Relaxed surfaces of Ba2SiBeN2O2 (Cmc21)

Miller indices refer to the conventional cell with roughly a = 5.5 Å, b = 10.9 Å, c = 7.4 Å. A slab's termination, or an adsorbate's site, needn't be the most stable one. Unless it was free, the lattice is the bulk crystal's, which may come from another functional.

A (100) slab (16 Ba, 8 Be, 16 N, 16 O and 8 Si atoms), relaxed in r2SCAN+rVV10 with the first 28 atoms held:
64
Lattice="7.511 0 0 0 11.2383 0 0 0 26.563" pbc="T T F"
Ba 4.302 1.083 11.933
N 6.944 1.588 11.933
Si 0.998 2.281 11.933
Be 6.508 3.311 11.933
N 0.659 3.956 11.933
Ba 3.279 4.779 11.933
Ba 7.034 6.459 11.933
N 4.415 7.283 11.933
Be 2.753 7.927 11.933
Si 4.754 8.957 11.933
N 3.188 9.65 11.933
Ba 0.546 10.155 11.933
O 1.886 1.756 13.27
O 5.641 3.863 13.293
O 1.886 7.376 13.293
O 5.641 9.482 13.27
Ba 7.034 0.84 14.63
N 4.415 1.664 14.63
Be 2.753 2.308 14.63
Si 4.754 3.338 14.63
N 3.188 4.031 14.63
Ba 0.546 4.536 14.63
Ba 4.302 6.702 14.63
N 6.944 7.207 14.63
Si 0.998 7.9 14.63
Be 6.508 8.93 14.63
N 0.659 9.575 14.63
Ba 3.279 10.398 14.63
O 6.106 3.485 8.206
O 2.35 7.754 8.206
Ba 0.633 4.74 9.031
Ba 4.388 6.498 9.031
Ba 6.952 0.931 9.148
Ba 3.197 10.307 9.148
Si 4.875 3.245 9.248
N 3.278 3.958 9.215
N 7.033 7.28 9.215
Si 1.119 7.993 9.248
N 4.379 1.568 9.343
N 0.623 9.67 9.343
Be 2.946 2.385 9.58
Be 6.701 8.854 9.58
O 1.849 1.756 10.538
O 5.605 9.482 10.538
O 5.539 3.832 10.703
O 1.783 7.406 10.703
O 1.783 1.787 15.86
O 5.539 9.451 15.86
O 5.605 3.863 16.025
O 1.849 7.375 16.025
Be 6.701 3.235 16.983
Be 2.946 8.004 16.983
N 0.623 4.051 17.22
N 4.379 7.187 17.22
N 7.033 1.661 17.348
Si 1.119 2.374 17.315
Si 4.875 8.865 17.315
N 3.278 9.578 17.348
Ba 3.197 4.688 17.415
Ba 6.952 6.551 17.415
Ba 4.388 0.879 17.532
Ba 0.633 10.359 17.532
O 2.35 2.135 18.357
O 6.106 9.104 18.357

A (100) slab (24 Ba, 12 Be, 24 N, 24 O and 12 Si atoms), relaxed in r2SCAN+rVV10 with the first 36 atoms held:
96
Lattice="7.511 0 0 0 11.2383 0 0 0 31.9555" pbc="T T F"
O 1.886 1.756 13.27
O 5.641 3.863 13.293
O 1.886 7.376 13.293
O 5.641 9.482 13.27
Ba 7.034 0.84 14.63
N 4.415 1.664 14.63
Be 2.753 2.308 14.63
Si 4.754 3.338 14.63
N 3.188 4.031 14.63
Ba 0.546 4.536 14.63
Ba 4.302 6.702 14.63
N 6.944 7.207 14.63
Si 0.998 7.9 14.63
Be 6.508 8.93 14.63
N 0.659 9.575 14.63
Ba 3.279 10.398 14.63
O 1.886 1.756 15.989
O 5.641 3.863 15.967
O 1.886 7.376 15.967
O 5.641 9.482 15.989
Ba 4.302 1.083 17.326
N 6.944 1.588 17.326
Si 0.998 2.281 17.326
Be 6.508 3.311 17.326
N 0.659 3.956 17.326
Ba 3.279 4.779 17.326
Ba 7.034 6.459 17.326
N 4.415 7.283 17.326
Be 2.753 7.927 17.326
Si 4.754 8.957 17.326
N 3.188 9.65 17.326
Ba 0.546 10.155 17.326
O 1.886 1.756 18.663
O 5.641 3.863 18.685
O 1.886 7.376 18.685
O 5.641 9.482 18.663
O 6.127 3.469 8.208
O 2.372 7.769 8.208
Ba 0.666 4.744 8.994
Ba 4.421 6.494 8.994
Ba 6.97 0.917 9.146
Ba 3.215 10.321 9.146
N 3.297 3.95 9.209
N 7.052 7.288 9.209
Si 4.898 3.247 9.257
Si 1.142 7.992 9.257
N 4.417 1.571 9.397
N 0.661 9.667 9.397
Be 2.98 2.379 9.616
Be 6.736 8.86 9.616
O 1.88 1.744 10.555
O 5.636 9.495 10.555
O 5.555 3.886 10.692
O 1.799 7.352 10.692
N 6.96 1.575 11.877
Si 0.997 2.297 11.91
Be 6.496 3.331 11.895
N 0.67 3.964 11.864
Ba 3.299 4.814 11.918
Ba 7.055 6.424 11.918
N 4.425 7.274 11.864
Be 2.741 7.908 11.895
Si 4.753 8.942 11.91
N 3.205 9.664 11.877
Ba 4.356 1.019 11.998
Ba 0.601 10.219 11.998
Ba 7.055 0.805 20.037
Si 4.753 3.322 20.046
Ba 0.601 4.6 19.958
Ba 4.356 6.638 19.958
Si 0.997 7.916 20.046
Ba 3.299 10.434 20.037
N 4.425 1.655 20.092
Be 2.741 2.289 20.06
N 3.205 4.045 20.078
N 6.96 7.194 20.078
Be 6.496 8.95 20.06
N 0.67 9.583 20.092
O 1.799 1.733 21.263
O 5.555 9.505 21.263
O 5.636 3.875 21.401
O 1.88 7.363 21.401
Be 6.736 3.24 22.34
Be 2.98 7.998 22.34
N 0.661 4.048 22.559
N 4.417 7.19 22.559
N 7.052 1.669 22.746
Si 1.142 2.373 22.699
Si 4.898 8.866 22.699
N 3.297 9.569 22.746
Ba 3.215 4.702 22.809
Ba 6.97 6.536 22.809
Ba 4.421 0.875 22.961
Ba 0.666 10.364 22.961
O 2.372 2.15 23.747
O 6.127 9.089 23.747
